Relaxed structures from a DFT study of SiMe2(NMe2)2 adsorbed on bare RuAl(110)

They can include metastable forms and reference structures, such as a clean host or a free molecule. Learned potentials proposed many of the starting structures, and made any amorphous part.

A slab (Al32C6H18N2Ru32Si), relaxed in r2SCAN+rVV10 with the first 32 atoms held:
91
Lattice="11.9071 0 0 -5.9535 8.4196 0 0 0 27" pbc="T T F"
Al 1.488 0 5
Al 4.465 0 5
Al 7.442 0 5
Al 10.419 0 5
Ru 0 2.105 5
Ru 2.977 2.105 5
Ru 5.954 2.105 5
Ru 8.93 2.105 5
Al -1.488 4.21 5
Al 1.488 4.21 5
Al 4.465 4.21 5
Al 7.442 4.21 5
Ru -2.977 6.315 5
Ru 0 6.315 5
Ru 2.977 6.315 5
Ru 5.954 6.315 5
Ru 0 0 7.105
Ru 2.977 0 7.105
Ru 5.954 0 7.105
Ru 8.93 0 7.105
Al -1.488 2.105 7.105
Al 1.488 2.105 7.105
Al 4.465 2.105 7.105
Al 7.442 2.105 7.105
Ru -2.977 4.21 7.105
Ru 0 4.21 7.105
Ru 2.977 4.21 7.105
Ru 5.954 4.21 7.105
Al -4.465 6.315 7.105
Al -1.488 6.315 7.105
Al 1.488 6.315 7.105
Al 4.465 6.315 7.105
Al 1.485 0 9.199
Al 4.466 0.001 9.187
Al 7.446 0 9.199
Ru 0.001 2.102 9.189
Ru 2.976 2.106 9.188
Ru 5.956 2.107 9.19
Ru 8.928 2.102 9.19
Al -1.488 4.207 9.187
Al 1.492 4.208 9.199
Al 4.465 4.21 9.202
Al 7.439 4.209 9.199
Ru -2.974 6.314 9.191
Ru -0.002 6.314 9.192
Ru 2.971 6.313 9.187
Ru 5.959 6.314 9.187
Al 4.465 8.418 9.202
Al 4.465 6.313 11.237
Ru -0.002 0.002 11.325
Ru 8.933 0.003 11.322
Al -1.488 2.113 11.266
Al 1.488 2.103 11.278
Al 4.465 2.094 11.263
Al 7.442 2.103 11.284
Ru -2.967 4.215 11.281
Ru -0.009 4.215 11.283
Ru 2.978 4.205 11.324
Ru 5.951 4.205 11.321
Al -1.488 6.313 11.298
Al 1.494 6.315 11.28
Al 7.436 6.312 11.279
Ru -2.969 8.412 11.283
Ru -0.011 8.413 11.281
H 3.111 4.496 13.315
H 5.811 4.513 13.307
H 3.112 8.091 13.314
H 5.805 8.093 13.311
H 3.313 3.105 14.426
H 5.642 3.122 14.422
C 3.272 4.197 14.405
C 5.664 4.214 14.4
C 3.266 8.368 14.411
C 5.658 8.364 14.41
H -0.321 1.036 14.459
H 9.254 1.04 14.453
H 2.379 4.539 14.926
H 6.555 4.571 14.913
N 4.465 4.779 14.941
N 4.461 7.782 14.939
H -5.356 7.997 14.914
H 2.373 8.011 14.921
Si 4.46 6.282 15.831
H 1.99 6.278 16.32
H 6.93 6.284 16.328
C 2.923 6.278 16.884
C 5.995 6.282 16.889
H 2.918 5.392 17.524
H 6 5.397 17.528
H 2.915 7.161 17.528
H 5.999 7.165 17.532

A slab (Al32C6H18N2Ru32Si), relaxed in r2SCAN+rVV10 with the first 32 atoms held:
91
Lattice="11.9071 0 0 -5.9535 8.4196 0 0 0 27" pbc="T T F"
Al 1.488 0 5
Al 4.465 0 5
Al 7.442 0 5
Al 10.419 0 5
Ru 0 2.105 5
Ru 2.977 2.105 5
Ru 5.954 2.105 5
Ru 8.93 2.105 5
Al -1.488 4.21 5
Al 1.488 4.21 5
Al 4.465 4.21 5
Al 7.442 4.21 5
Ru -2.977 6.315 5
Ru 0 6.315 5
Ru 2.977 6.315 5
Ru 5.954 6.315 5
Ru 0 0 7.105
Ru 2.977 0 7.105
Ru 5.954 0 7.105
Ru 8.93 0 7.105
Al -1.488 2.105 7.105
Al 1.488 2.105 7.105
Al 4.465 2.105 7.105
Al 7.442 2.105 7.105
Ru -2.977 4.21 7.105
Ru 0 4.21 7.105
Ru 2.977 4.21 7.105
Ru 5.954 4.21 7.105
Al -4.465 6.315 7.105
Al -1.488 6.315 7.105
Al 1.488 6.315 7.105
Al 4.465 6.315 7.105
Al 1.488 0.001 9.182
Al 4.464 0.004 9.182
Al 7.443 0.002 9.182
Ru -0.005 2.115 9.186
Ru 2.976 2.118 9.189
Ru 5.955 2.118 9.189
Ru 8.936 2.115 9.187
Al -1.488 4.212 9.187
Al 1.51 4.212 9.22
Al 7.421 4.212 9.22
Ru -2.973 6.309 9.187
Ru -0.003 6.309 9.189
Ru 2.976 6.303 9.187
Ru 5.953 6.302 9.187
Al 4.466 8.418 9.178
Al 4.465 4.21 9.273
Al 1.482 2.103 11.242
Al 4.464 2.116 11.231
Al 7.448 2.095 11.247
Al -4.466 6.316 11.242
Al 4.463 6.292 11.229
Ru 8.939 0.002 11.27
Ru 11.905 -0.001 11.277
Al -1.486 2.104 11.296
Ru -2.967 4.207 11.281
Ru -0.008 4.209 11.282
Al -1.489 6.313 11.294
Al 1.492 6.324 11.251
Ru -2.976 8.414 11.28
Ru -0.008 8.414 11.274
Ru 2.964 4.212 11.48
Ru 5.971 4.207 11.48
H 5.084 7.088 13.701
N 2.95 4.096 13.833
N 5.995 4.111 13.838
H 1.765 2.353 13.908
H 7.244 2.414 13.942
H 0.875 4.45 13.906
H 8.055 4.555 13.89
H 3.491 2.03 13.971
H 5.53 2.028 13.978
H 1.846 5.916 14.029
H 7.02 5.978 14.041
C 2.713 2.709 14.315
C 6.275 2.737 14.331
C 1.787 4.876 14.339
C 7.13 4.937 14.337
Si 4.47 4.78 14.532
C 4.519 6.643 14.524
H 3.524 7.088 14.489
H 2.648 2.678 15.409
H 6.322 2.715 15.427
H 1.716 4.82 15.435
H 7.217 4.872 15.431
H 4.99 6.961 15.46
C 4.46 4.318 16.357
H 4.424 3.252 16.573
H 5.353 4.722 16.841
H 3.602 4.785 16.848

A slab (Al32C6H18N2Ru32Si), relaxed in rev-vdW-DF2 with the first 32 atoms held:
91
Lattice="11.9714 0 0 -5.9857 8.465 0 0 0 27.1458" pbc="T T F"
Al 1.496 0 5.027
Al 4.489 0 5.027
Al 7.482 0 5.027
Al 10.475 0 5.027
Ru 0 2.116 5.027
Ru 2.993 2.116 5.027
Ru 5.986 2.116 5.027
Ru 8.978 2.116 5.027
Al -1.496 4.233 5.027
Al 1.496 4.233 5.027
Al 4.489 4.233 5.027
Al 7.482 4.233 5.027
Ru -2.993 6.349 5.027
Ru 0 6.349 5.027
Ru 2.993 6.349 5.027
Ru 5.986 6.349 5.027
Ru 0 0 7.143
Ru 2.993 0 7.143
Ru 5.986 0 7.143
Ru 8.978 0 7.143
Al -1.496 2.116 7.143
Al 1.496 2.116 7.143
Al 4.489 2.116 7.143
Al 7.482 2.116 7.143
Ru -2.993 4.233 7.143
Ru 0 4.233 7.143
Ru 2.993 4.233 7.143
Ru 5.986 4.233 7.143
Al -4.489 6.349 7.143
Al -1.496 6.349 7.143
Al 1.496 6.349 7.143
Al 4.489 6.349 7.143
Al 4.489 0.001 9.226
Al 7.481 0.002 9.226
Al 10.476 0.001 9.225
Ru 0.005 2.127 9.236
Ru 2.989 2.126 9.235
Ru 5.985 2.13 9.237
Ru 8.979 2.13 9.237
Al 1.497 4.234 9.228
Ru -2.993 6.335 9.235
Ru 0.003 6.341 9.236
Ru 2.99 6.341 9.237
Ru 5.986 6.335 9.236
Al -4.488 8.464 9.221
Al -1.522 4.235 9.267
Al 4.515 4.234 9.267
Al 7.482 4.233 9.323
Ru 0.008 0.002 11.311
Ru 2.99 0.002 11.318
Al 4.485 2.112 11.321
Al 7.482 2.124 11.305
Al 10.48 2.107 11.324
Ru 0.011 4.229 11.324
Ru 2.982 4.23 11.324
Al 7.482 6.328 11.301
Al -1.499 6.352 11.322
Al 4.493 6.356 11.327
Ru 0.003 8.458 11.323
Ru 2.985 8.457 11.316
Al 1.497 2.115 11.378
Al 1.496 6.346 11.376
Ru -2.976 4.233 11.534
Ru 5.971 4.233 11.534
N 5.953 4.119 13.888
N 9.024 4.113 13.888
H -0.865 4.496 13.946
H 6.478 2.037 13.998
H 8.492 2.033 14.003
H 4.742 2.383 14.002
H 10.228 2.372 13.997
H 3.873 4.509 13.954
H -3.601 7.117 13.974
H 6.617 7.123 13.985
H -1.861 5.956 14.121
H 4.874 5.966 14.124
C 5.718 2.731 14.376
C 9.256 2.724 14.376
C -1.786 4.9 14.403
C 4.796 4.91 14.407
C -4.476 6.7 14.495
Si 7.49 4.825 14.563
H 5.693 2.694 15.481
H 9.287 2.689 15.481
H -1.703 4.816 15.505
H 4.716 4.827 15.509
H -4.467 7.08 15.531
C 7.49 4.412 16.411
H 7.489 3.343 16.659
H 6.609 4.868 16.889
H 8.375 4.865 16.887

A slab (Al32C6H18N2Ru32Si), relaxed in vdW-DF2 with the first 32 atoms held:
91
Lattice="12.2309 0 0 -6.1155 8.6486 0 0 0 27.7344" pbc="T T F"
Al 1.528 0 5.136
Al 4.586 0 5.136
Al 7.644 0 5.136
Al 10.702 0 5.136
Ru 0 2.162 5.136
Ru 3.058 2.162 5.136
Ru 6.116 2.162 5.136
Ru 9.173 2.162 5.136
Al -1.529 4.324 5.136
Al 1.529 4.324 5.136
Al 4.586 4.324 5.136
Al 7.644 4.324 5.136
Ru -3.058 6.487 5.136
Ru 0 6.487 5.136
Ru 3.058 6.487 5.136
Ru 6.116 6.487 5.136
Ru 0 0 7.298
Ru 3.058 0 7.298
Ru 6.116 0 7.298
Ru 9.173 0 7.298
Al -1.528 2.162 7.298
Al 1.529 2.162 7.298
Al 4.586 2.162 7.298
Al 7.644 2.162 7.298
Ru -3.058 4.324 7.298
Ru 0 4.324 7.298
Ru 3.058 4.324 7.298
Ru 6.116 4.324 7.298
Al -4.586 6.487 7.298
Al -1.528 6.487 7.298
Al 1.529 6.487 7.298
Al 4.586 6.487 7.298
Al 1.531 0 9.425
Al 4.586 0.001 9.424
Al 7.643 0.001 9.428
Al 10.703 0.001 9.423
Ru 0.004 2.171 9.432
Ru 3.055 2.171 9.432
Ru 6.115 2.175 9.434
Ru 9.173 2.175 9.435
Al 1.529 4.326 9.424
Ru -3.057 6.474 9.432
Ru 0.002 6.479 9.434
Ru 3.055 6.479 9.433
Ru 6.115 6.474 9.432
Al -1.554 4.325 9.465
Al 4.613 4.325 9.465
Al 7.644 4.324 9.509
Al -4.588 6.491 11.543
Ru -0.001 0.006 11.567
Ru 3.063 0.004 11.574
Al -1.525 2.162 11.566
Al 1.53 2.155 11.618
Al 4.584 2.166 11.566
Al 7.643 2.15 11.554
Ru 0.016 4.323 11.572
Ru 3.043 4.324 11.57
Al -1.533 6.484 11.57
Al 1.529 6.494 11.617
Al 4.591 6.489 11.571
Ru -0.007 8.642 11.575
Ru 3.06 8.641 11.568
Ru 6.12 4.327 11.733
Ru 9.171 4.324 11.73
H -4.406 7.214 14.26
H 10.349 2.427 14.429
H 4.866 2.559 14.438
H -0.976 4.564 14.42
H 4.063 4.724 14.434
N 9.163 4.192 14.516
N 6.136 4.263 14.514
H 8.624 2.113 14.572
H 6.572 2.16 14.591
H -1.949 6.023 14.606
H 5.1 6.143 14.58
C 9.428 2.765 14.906
C 5.8 2.854 14.917
C -1.852 4.986 14.918
C 4.962 5.117 14.913
C -4.506 6.763 15.248
Si 7.666 4.88 15.271
H 6.82 7.17 15.707
H -3.66 7.101 15.854
H 9.552 2.659 15.993
H 5.668 2.763 16.003
H -1.683 4.949 16.005
H 4.803 5.109 16.003
C 7.652 4.383 17.11
H 7.611 3.306 17.281
H 6.79 4.831 17.614
H 8.549 4.763 17.607
